Relaxed structures: FrPbBi

Films of FrPbBi were cut with (010) or (100) faces. Each has the bulk's composition, and bare surfaces. Indices refer to the conventional cell of the ordered crystal (Imm2). On the cubic axes of the simpler crystal in which Pb and Bi aren't told apart, (010) is of the type {110} and (100) is of the type {110}. The in-plane lattice was held at the bulk's, and all atoms relaxed.

FrPbBi (Imm2), relaxed in PBEsol (VASP):
{"group": "Imm2", "cell": {"a": 6.878, "b": 7.173, "c": 9.973}, "sites": [["Bi", "4c", 0.2237, 0, 0.6156], ["Fr", "2a", 0, 0, 0.0008], ["Fr", "2b", 0, 0.5, 0.7474], ["Pb", "4d", 0, 0.2205, 0.3918]]}

FrPbBi (Imm2), relaxed in r2SCAN (VASP):
{"group": "Imm2", "cell": {"a": 7.169, "b": 7.427, "c": 10.341}, "sites": [["Bi", "4c", 0.2121, 0, 0.6108], ["Fr", "2a", 0, 0, 0.0001], ["Fr", "2b", 0, 0.5, 0.7471], ["Pb", "4d", 0, 0.2109, 0.397]]}

The (010) surface of FrPbBi (Imm2), 10.8 Å film, relaxed in HSE06 (VASP):
18
Lattice="10.4364 0 0 0 7.2627 0 0 0 23.3375" pbc="T T F"
Pb 0.905 3.631 6.363
Fr 2.405 0 7.88
Fr 5.39 3.631 8.03
Bi 9.342 2.123 8.078
Bi 9.342 5.14 8.078
Pb 1.18 3.631 9.534
Pb 6.262 0 10.126
Fr 0.001 0 11.669
Bi 4.037 1.509 11.669
Fr 7.969 3.631 11.669
Bi 4.037 5.754 11.669
Pb 6.262 0 13.211
Pb 1.18 3.631 13.804
Bi 9.342 2.123 15.259
Fr 5.39 3.631 15.307
Bi 9.342 5.14 15.259
Fr 2.405 0 15.458
Pb 0.905 3.631 16.975

The (010) surface of FrPbBi (Imm2), 10.8 Å film, relaxed in PBEsol (VASP):
18
Lattice="9.9732 0 0 0 6.8778 0 0 0 23.3375" pbc="T T F"
Pb 0.842 3.439 6.437
Fr 2.408 0 7.926
Fr 5.127 3.439 7.995
Bi 8.856 1.88 8.168
Bi 8.856 4.998 8.168
Pb 1.161 3.439 9.6
Pb 6.05 0 10.122
Fr 0.048 0 11.669
Bi 3.824 1.559 11.669
Fr 7.597 3.439 11.669
Bi 3.824 5.318 11.669
Pb 6.05 0 13.216
Pb 1.161 3.439 13.737
Bi 8.856 1.88 15.169
Bi 8.856 4.998 15.169
Fr 5.127 3.439 15.342
Fr 2.408 0 15.412
Pb 0.842 3.439 16.9

The (010) surface of FrPbBi (Imm2), 10.8 Å film, relaxed in r2SCAN (VASP):
18
Lattice="10.3458 0 0 0 7.1725 0 0 0 23.3375" pbc="T T F"
Pb 0.905 3.586 6.352
Fr 2.429 0 7.874
Fr 5.336 3.586 7.997
Bi 9.241 2.057 8.059
Bi 9.241 5.116 8.059
Pb 1.161 3.586 9.517
Pb 6.22 0 10.123
Fr 0.014 0 11.669
Bi 3.996 1.529 11.669
Fr 7.883 3.586 11.669
Bi 3.996 5.644 11.669
Pb 6.22 0 13.215
Pb 1.161 3.586 13.82
Bi 9.241 2.057 15.279
Fr 5.336 3.586 15.34
Bi 9.241 5.116 15.279
Fr 2.429 0 15.464
Pb 0.905 3.586 16.985

The (100) surface of FrPbBi (Imm2), 10.3 Å film, relaxed in HSE06 (VASP):
18
Lattice="7.4746 0 0 0 10.4364 0 0 0 22.9562" pbc="T T F"
Bi 3.737 9.199 6.475
Fr 0 8.052 7.71
Pb 2.189 0.969 7.892
Pb 5.286 0.969 7.892
Fr 3.737 5.117 7.991
Bi 3.737 9.254 9.508
Bi 0 4.167 9.979
Fr 0 0.064 11.478
Fr 3.737 2.582 11.478
Pb 1.556 6.408 11.478
Pb 5.918 6.408 11.478
Bi 0 4.167 12.977
Bi 3.737 9.254 13.448
Fr 3.737 5.117 14.965
Pb 2.189 0.969 15.064
Pb 5.286 0.969 15.064
Fr 0 8.052 15.246
Bi 3.737 9.199 16.481

The (100) surface of FrPbBi (Imm2), 10.3 Å film, relaxed in PBEsol (VASP):
18
Lattice="7.1733 0 0 0 9.9732 0 0 0 22.9562" pbc="T T F"
Bi 3.587 8.819 6.544
Fr 0 7.573 7.769
Pb 1.996 0.997 8.013
Pb 5.177 0.997 8.013
Fr 3.587 4.86 7.989
Bi 3.587 8.803 9.578
Bi 0 3.937 9.977
Fr 0 0.053 11.478
Fr 3.587 2.494 11.478
Pb 1.603 6.181 11.478
Pb 5.57 6.181 11.478
Bi 0 3.937 12.979
Bi 3.587 8.803 13.379
Pb 1.996 0.997 14.943
Pb 5.177 0.997 14.943
Fr 3.587 4.86 14.967
Fr 0 7.573 15.187
Bi 3.587 8.819 16.412

The (100) surface of FrPbBi (Imm2), 10.3 Å film, relaxed in r2SCAN (VASP):
18
Lattice="7.4317 0 0 0 10.3458 0 0 0 22.9562" pbc="T T F"
Bi 3.716 9.139 6.448
Fr 0 7.939 7.71
Pb 2.15 0.984 7.896
Pb 5.281 0.984 7.896
Fr 3.716 5.065 7.98
Bi 3.716 9.166 9.49
Bi 0 4.116 9.974
Fr 0 0.066 11.478
Fr 3.716 2.562 11.478
Pb 1.575 6.355 11.478
Pb 5.857 6.355 11.478
Bi 0 4.116 12.982
Bi 3.716 9.166 13.466
Fr 3.716 5.065 14.976
Pb 2.15 0.984 15.06
Pb 5.281 0.984 15.06
Fr 0 7.939 15.246
Bi 3.716 9.139 16.508
